Relaxed structures: Fm-3m CaTe(100) on P63mc CdSe(10-10)

3 cells of CaTe(100) on 2 of CdSe(10-10), with [011] along [1-210]; the film is strained by +4.5% and −3.8% in the plane and +0.0% along its normal. The learned potential PET-MAD placed the film on the substrate, for up to three pairs of terminations. DFT then relaxed up to 6 Å on each side of the interface, with the rest of the substrate held and the rest of the film rigid, and the same atoms of each slab alone.

The interface (18 Ca, 24 Cd, 24 Se and 18 Te atoms), relaxed in r2SCAN+rVV10:
84
Lattice="4.3285 0 0 0 14.0974 0 0 0 53.76" pbc="T T F"
Se 2.163 4.154 7.436
Se 2.163 11.203 7.436
Cd 2.167 6.536 8.273
Cd 2.167 13.584 8.273
Cd 0 3.524 8.784
Cd 0 10.572 8.784
Se 0.001 0.805 8.904
Se 0.001 7.853 8.904
Se 4.328 4.354 11.338
Se 4.328 11.402 11.338
Cd 0.001 7.003 11.424
Cd 0.001 14.052 11.424
Se 2.164 0.87 12.616
Cd 2.164 3.523 12.616
Se 2.164 7.919 12.616
Cd 2.164 10.571 12.616
Se 2.164 4.394 15.115
Cd 2.164 7.047 15.115
Se 2.164 11.443 15.115
Cd 2.164 14.096 15.115
Se 0 0.87 16.365
Cd 0 3.523 16.365
Se 0 7.919 16.365
Cd 0 10.571 16.365
Se 0 4.394 18.864
Cd 0 7.047 18.864
Se 0 11.443 18.864
Cd 0 14.096 18.864
Se 2.164 0.87 20.113
Cd 2.164 3.523 20.113
Se 2.164 7.919 20.113
Cd 2.164 10.571 20.113
Se 2.164 4.394 22.612
Cd 2.164 7.047 22.612
Se 2.164 11.443 22.612
Cd 2.164 14.096 22.612
Se 0.017 1.015 23.718
Cd 0.004 10.437 23.755
Se 0.02 7.812 23.901
Cd 4.318 3.683 23.979
Cd 0.216 14.016 26.067
Se 4.084 11.442 26.165
Cd 0.204 7.162 26.503
Se 4.054 4.425 26.573
Se 2.382 0.547 27.419
Cd 1.79 3.066 27.472
Cd 1.881 10.743 27.481
Se 2.376 8.151 27.596
Te 0.865 11.479 30.166
Ca 2.962 13.963 30.22
Te 0.796 2.308 30.347
Ca 2.945 8.965 30.393
Ca 2.963 4.575 30.647
Te 0.758 6.732 30.583
Ca 0.86 11.523 33.506
Te 3.02 13.874 33.455
Ca 0.844 2.131 33.572
Ca 0.826 6.838 33.642
Te 3.005 9.21 33.57
Te 2.991 4.454 33.687
Te 0.838 2.131 36.748
Ca 3.003 4.481 36.748
Te 0.838 6.831 36.748
Ca 3.003 9.18 36.748
Te 0.838 11.53 36.748
Ca 3.003 13.879 36.748
Ca 0.838 2.131 39.929
Te 3.003 4.481 39.929
Ca 0.838 6.831 39.929
Te 3.003 9.18 39.929
Ca 0.838 11.53 39.929
Te 3.003 13.879 39.929
Te 0.839 2.131 43.075
Ca 3.008 4.483 43.126
Te 0.839 6.83 43.075
Ca 3.008 9.182 43.126
Te 0.839 11.529 43.075
Ca 3.008 13.881 43.126
Ca 0.846 2.13 46.164
Ca 0.846 6.829 46.164
Ca 0.846 11.528 46.164
Te 3.008 4.479 46.33
Te 3.008 9.178 46.33
Te 3.008 13.877 46.33

The strained slab of Fm-3m CaTe(100) alone (18 Ca and 18 Te atoms), relaxed in r2SCAN+rVV10:
36
Lattice="4.3285 0 0 0 14.0974 0 0 0 30.24" pbc="T T F"
Te 0.844 2.128 7.131
Te 0.84 6.829 7.129
Te 0.843 11.528 7.131
Ca 3.01 4.478 7.299
Ca 3.013 9.178 7.297
Ca 3.01 13.876 7.3
Ca 0.839 2.129 10.33
Ca 0.838 6.828 10.329
Ca 0.839 11.528 10.329
Te 3 4.478 10.385
Te 3.001 9.178 10.385
Te 3.001 13.877 10.386
Te 0.838 2.13 13.53
Ca 3.002 4.48 13.53
Te 0.838 6.829 13.53
Ca 3.002 9.179 13.53
Te 0.838 11.529 13.53
Ca 3.002 13.878 13.53
Ca 0.838 2.13 16.711
Te 3.002 4.48 16.711
Ca 0.838 6.829 16.711
Te 3.002 9.179 16.711
Ca 0.838 11.529 16.711
Te 3.002 13.878 16.711
Te 0.839 2.13 19.856
Ca 3.008 4.482 19.908
Te 0.839 6.829 19.856
Ca 3.008 9.181 19.908
Te 0.839 11.528 19.856
Ca 3.008 13.88 19.908
Ca 0.845 2.129 22.946
Ca 0.845 6.828 22.946
Ca 0.845 11.527 22.946
Te 3.007 4.478 23.111
Te 3.007 9.177 23.111
Te 3.007 13.876 23.111
